Relaxed structures: Mg(0001) on Al-ended V2AlC(0001) (211 MAX structure)

The metal film is strained to fit the substrate, and the learned potential PET-MAD placed it. DFT then relaxed the substrate's upper half and the film's two nearest planes, with the rest of the film rigid.

The substrate's slab alone (18 Al, 18 C and 36 V atoms), relaxed in r2SCAN+rVV10:
72
Lattice="8.6399 0 0 4.32 7.4824 0 0 0 32.1501" pbc="T T F"
V 2.878 1.665 5.5
V 5.758 1.665 5.5
V 8.637 1.665 5.5
V 4.318 4.159 5.5
V 7.198 4.159 5.5
V 10.078 4.159 5.5
V 5.758 6.653 5.5
V 8.637 6.653 5.5
V 11.518 6.653 5.5
C 2.878 0.002 6.545
C 5.758 0.002 6.545
C 8.638 0.002 6.545
C 4.318 2.496 6.545
C 7.198 2.496 6.545
C 10.078 2.496 6.545
C 5.758 4.99 6.545
C 8.638 4.99 6.545
C 11.518 4.99 6.545
V 1.438 0.833 7.694
V 4.318 0.833 7.694
V 7.198 0.833 7.694
V 2.878 3.327 7.694
V 5.758 3.327 7.694
V 8.638 3.327 7.694
V 4.318 5.821 7.694
V 7.198 5.821 7.694
V 10.078 5.821 7.694
Al 2.88 1.663 9.853
Al 5.76 1.663 9.853
Al 8.64 1.663 9.853
Al 4.32 4.157 9.853
Al 7.2 4.157 9.853
Al 10.08 4.157 9.853
Al 5.76 6.651 9.853
Al 8.64 6.651 9.853
Al 11.52 6.651 9.853
V 1.44 0.831 12.003
V 4.32 0.831 12.003
V 7.2 0.831 12.003
V 2.88 3.326 12.003
V 5.76 3.326 12.003
V 8.64 3.326 12.003
V 4.32 5.82 12.003
V 7.2 5.82 12.003
V 10.08 5.82 12.003
C 0 0 13.129
C 2.88 0 13.129
C 5.76 0 13.129
C 1.44 2.494 13.129
C 4.32 2.494 13.129
C 7.2 2.494 13.129
C 2.88 4.988 13.129
C 5.76 4.988 13.129
C 8.64 4.988 13.129
V 2.88 1.663 14.257
V 5.76 1.663 14.257
V 8.639 1.663 14.257
V 4.32 4.157 14.257
V 7.2 4.157 14.257
V 10.079 4.157 14.257
V 5.76 6.651 14.257
V 8.639 6.651 14.257
V 11.52 6.651 14.257
Al 1.441 0.832 16.409
Al 4.321 0.832 16.409
Al 7.201 0.832 16.409
Al 2.881 3.327 16.409
Al 5.761 3.327 16.409
Al 8.641 3.327 16.409
Al 4.321 5.821 16.409
Al 7.201 5.821 16.409
Al 10.081 5.821 16.409

The strained film alone (28 Mg atoms), relaxed in r2SCAN+rVV10:
28
Lattice="8.6399 0 0 4.32 7.4824 0 0 0 32.1501" pbc="T T F"
Mg 5.16 0.06 18.708
Mg 8.245 1.129 18.708
Mg 2.691 2.197 18.708
Mg 5.777 3.266 18.708
Mg 8.863 4.335 18.708
Mg 3.308 5.404 18.708
Mg 6.394 6.473 18.708
Mg 3.308 0.416 21.27
Mg 6.394 1.485 21.27
Mg 9.48 2.554 21.27
Mg 3.925 3.623 21.27
Mg 7.011 4.692 21.27
Mg 10.097 5.76 21.27
Mg 4.543 6.829 21.27
Mg 5.16 0.06 23.833
Mg 8.245 1.129 23.833
Mg 2.691 2.197 23.833
Mg 5.777 3.266 23.833
Mg 8.863 4.335 23.833
Mg 3.308 5.404 23.833
Mg 6.394 6.473 23.833
Mg 3.308 0.416 26.396
Mg 6.394 1.485 26.396
Mg 9.48 2.554 26.396
Mg 3.925 3.623 26.396
Mg 7.011 4.692 26.396
Mg 10.097 5.76 26.396
Mg 4.543 6.829 26.396
